Relaxed point defects in La4TeS3 (P63/mmc)

Each is one defect in a periodic cell, named by the atoms that it adds and removes. Nearby atoms may have rearranged, and its site needn't be the most stable one. Unless it was free, the lattice is the bulk crystal's, which may come from another functional.

One La vacancy (La31S24Te8), relaxed in r2SCAN+rVV10:
63
Lattice="-8.423 0 0 4.2115 -7.2945 0 0 0 28.4289" pbc="T T T"
S -6.303 -3.639 0.014
S -2.12 -3.639 0.014
S -4.211 -0.017 0.014
S 0 0 0.032
La 0 -4.863 1.628
La -4.211 -4.861 1.736
La -6.315 -1.217 1.736
La -2.108 -1.217 1.736
S -2.072 -6.059 3.338
S 2.072 -6.059 3.338
S 0 -2.47 3.338
S -4.211 -2.431 3.372
La 0 -7.289 4.964
La -2.101 -3.65 4.964
La 2.101 -3.65 4.964
Te -4.211 -4.886 7.102
Te 0 -4.863 7.118
Te -6.338 -1.204 7.102
Te -2.085 -1.204 7.102
La 0 0 9.232
La -6.292 -3.633 9.254
La -2.131 -3.633 9.254
La -4.211 -0.029 9.254
S -2.107 -6.079 10.86
S 2.107 -6.079 10.86
S -4.211 -2.431 10.889
S 0 -2.43 10.86
La -4.211 -4.868 12.498
La 0 -4.863 12.493
La -6.321 -1.213 12.498
La -2.102 -1.213 12.498
S 0 -7.293 14.201
S -2.105 -3.648 14.201
S 2.105 -3.648 14.201
S 0 0 14.204
La -2.105 -6.079 15.91
La 2.105 -6.079 15.91
La -4.211 -2.431 15.909
La 0 -2.432 15.91
S -4.211 -4.864 17.53
S 0 -4.863 17.53
S -6.318 -1.215 17.53
S -2.105 -1.215 17.53
La -2.106 -3.647 19.136
La 2.106 -3.647 19.136
La -4.211 0 19.136
La 0 0 19.14
Te -2.105 -6.078 21.318
Te 2.105 -6.078 21.318
Te -4.211 -2.431 21.323
Te 0 -2.432 21.318
La 0 -7.285 23.507
La -2.097 -3.652 23.507
La 2.097 -3.652 23.507
La 0 0 23.508
S -4.211 -4.862 25.112
S 0 -4.863 25.116
S -6.316 -1.216 25.112
S -2.107 -1.216 25.112
La -2.104 -6.077 26.737
La 2.104 -6.077 26.737
La -4.211 -2.431 26.726
La 0 -2.434 26.737

One S vacancy (La32S23Te8), relaxed in r2SCAN+rVV10:
63
Lattice="-8.423 0 0 4.2115 -7.2945 0 0 0 28.4289" pbc="T T T"
S -2.106 -3.647 0
S 2.106 -3.647 0
S -4.211 0 0
La 0 -4.863 1.697
La -4.211 -4.831 1.721
La -6.29 -1.232 1.721
La -2.133 -1.232 1.721
S -2.1 -6.076 3.317
S 2.1 -6.076 3.317
S -4.211 -2.431 3.318
S 0 -2.438 3.317
La -6.311 -3.644 4.923
La -2.112 -3.644 4.923
La -4.211 -0.007 4.923
La 0 0 4.906
Te -4.211 -4.868 7.105
Te 0 -4.863 7.103
Te -6.322 -1.213 7.105
Te -2.101 -1.213 7.105
La -6.317 -3.647 9.287
La -2.106 -3.647 9.287
La -4.211 -0.001 9.287
La 0 0 9.289
S -2.105 -6.079 10.891
S 2.105 -6.079 10.891
S -4.211 -2.431 10.891
S 0 -2.432 10.891
La -4.211 -4.862 12.506
La 0 -4.863 12.506
La -6.317 -1.216 12.506
La -2.106 -1.216 12.506
S -2.106 -3.647 14.214
S 2.106 -3.647 14.214
S -4.211 0 14.214
S 0 0 14.214
La -2.105 -6.078 15.923
La 2.105 -6.078 15.923
La -4.211 -2.431 15.923
La 0 -2.432 15.923
S -4.211 -4.863 17.537
S 0 -4.863 17.538
S -6.317 -1.216 17.537
S -2.106 -1.216 17.537
La 0 -7.294 19.141
La -2.105 -3.648 19.141
La 2.105 -3.648 19.141
La 0 0 19.14
Te -2.11 -6.081 21.324
Te 2.11 -6.081 21.324
Te -4.211 -2.431 21.326
Te 0 -2.426 21.324
La 0 -7.288 23.506
La -2.1 -3.651 23.506
La 2.1 -3.651 23.506
La 0 0 23.523
S -4.211 -4.857 25.112
S 0 -4.863 25.111
S -6.312 -1.219 25.112
S -2.111 -1.219 25.112
La -2.078 -6.063 26.708
La 2.078 -6.063 26.708
La 0 -2.463 26.708
La -4.211 -2.431 26.731
